Relaxed structures: Fm-3m Pt(111) on Fm-3m Pb(100)

9 cells of Pt(111) on 5 of Pb(100), with [1-21] along [001]; the film is strained by +3.0% and −0.9% in the plane and −1.2% along its normal. The learned potential PET-MAD placed the film on the substrate, for up to three pairs of terminations. DFT then relaxed up to 6 Å on each side of the interface, with the rest of the substrate held and the rest of the film rigid, and the same atoms of each slab alone.

The interface (Pb25Pt54), relaxed in r2SCAN+rVV10:
79
Lattice="3.5091 3.5091 0 -10.5272 7.0181 0 0 0 38.4" pbc="T T F"
Pb -3.511 3.505 7.466
Pb -0.002 3.505 7.466
Pb 3.507 3.505 7.466
Pb -7.02 7.014 7.466
Pb -3.511 7.014 7.466
Pb -1.76 1.749 9.836
Pb 1.749 1.749 9.836
Pb -5.269 5.258 9.836
Pb -1.76 5.258 9.836
Pb -5.269 8.767 9.836
Pb 0 0 12.399
Pb -3.509 3.509 12.399
Pb 0 3.509 12.399
Pb -7.018 7.018 12.399
Pb -3.509 7.018 12.399
Pb -1.747 1.758 14.713
Pb -5.273 5.263 14.73
Pb -1.759 5.274 14.71
Pb -8.776 8.767 14.731
Pb -5.259 8.783 14.743
Pb -3.423 3.52 17.404
Pb 3.411 3.517 17.436
Pb -0.005 3.62 17.403
Pb -3.513 6.939 17.434
Pb -6.946 7.1 17.429
Pt 0.743 1.163 19.741
Pt -1.366 2.977 19.683
Pt 1.535 3.811 19.682
Pt -5.85 4.249 19.739
Pt -3.203 5.048 19.685
Pt -0.529 5.65 19.683
Pt -7.953 6.078 19.732
Pt -5.187 6.923 19.676
Pt -7.112 8.852 19.677
Pt -0.879 1.473 21.992
Pt 1.873 2.259 22.012
Pt -2.854 3.401 21.977
Pt -0.105 4.164 21.976
Pt -4.759 5.383 22.011
Pt -2.037 6.137 21.995
Pt -9.464 6.534 21.998
Pt -6.738 7.297 21.988
Pt -3.99 8.082 21.996
Pt -2.46 1.826 24.217
Pt 0.277 2.615 24.231
Pt 3.012 3.403 24.235
Pt -4.399 3.784 24.23
Pt -1.679 4.554 24.217
Pt -6.35 5.732 24.232
Pt -3.613 6.519 24.236
Pt -8.3 7.683 24.231
Pt -5.575 8.456 24.217
Pt 0.651 1.039 26.431
Pt -1.298 2.989 26.431
Pt 1.431 3.769 26.431
Pt -5.977 4.159 26.431
Pt -3.248 4.938 26.431
Pt -0.518 5.718 26.431
Pt -7.927 6.108 26.431
Pt -5.197 6.888 26.431
Pt -7.147 8.837 26.431
Pt -0.916 1.42 28.651
Pt 1.813 2.2 28.651
Pt -2.865 3.369 28.651
Pt -0.136 4.149 28.651
Pt -4.815 5.319 28.651
Pt -2.086 6.099 28.651
Pt -9.494 6.489 28.651
Pt -6.764 7.268 28.651
Pt -4.035 8.048 28.651
Pt -2.48 1.804 30.911
Pt 0.249 2.584 30.911
Pt 2.979 3.364 30.911
Pt -4.429 3.754 30.911
Pt -1.7 4.534 30.911
Pt -6.379 5.703 30.911
Pt -3.65 6.483 30.911
Pt -8.328 7.653 30.911
Pt -5.599 8.432 30.911

The strained slab of Fm-3m Pt(111) alone (Pt54), relaxed in r2SCAN+rVV10:
54
Lattice="3.5091 3.5091 0 -10.5272 7.0181 0 0 0 25.6" pbc="T T F"
Pt -1.219 3.052 7.249
Pt -0.44 5.782 7.25
Pt -7.848 6.17 7.249
Pt -5.118 6.951 7.25
Pt -7.067 8.901 7.25
Pt 0.732 1.104 7.25
Pt 1.511 3.833 7.25
Pt -5.897 4.223 7.25
Pt -3.167 5.002 7.25
Pt -0.859 1.467 9.502
Pt 1.871 2.248 9.502
Pt -2.809 3.416 9.502
Pt -0.08 4.196 9.502
Pt -4.758 5.367 9.502
Pt -2.029 6.146 9.502
Pt -9.438 6.535 9.502
Pt -6.709 7.314 9.501
Pt -3.979 8.095 9.502
Pt -2.443 1.837 11.709
Pt 0.287 2.617 11.709
Pt 3.016 3.397 11.71
Pt -4.392 3.787 11.709
Pt -1.663 4.566 11.709
Pt -6.342 5.736 11.709
Pt -3.612 6.516 11.71
Pt -8.291 7.686 11.709
Pt -5.562 8.465 11.709
Pt 0.654 1.045 13.908
Pt -1.296 2.994 13.908
Pt 1.434 3.774 13.908
Pt -5.974 4.164 13.908
Pt -3.245 4.944 13.908
Pt -0.516 5.723 13.908
Pt -7.924 6.113 13.908
Pt -5.195 6.893 13.908
Pt -7.144 8.843 13.908
Pt -0.913 1.425 16.128
Pt 1.816 2.205 16.128
Pt -2.863 3.375 16.128
Pt -0.133 4.155 16.128
Pt -4.812 5.324 16.128
Pt -2.083 6.104 16.128
Pt -9.491 6.494 16.128
Pt -6.762 7.274 16.128
Pt -4.032 8.053 16.128
Pt -2.477 1.81 18.388
Pt 0.252 2.59 18.388
Pt 2.981 3.369 18.388
Pt -4.427 3.759 18.388
Pt -1.698 4.539 18.388
Pt -6.376 5.709 18.388
Pt -3.647 6.488 18.388
Pt -8.326 7.658 18.388
Pt -5.596 8.438 18.388
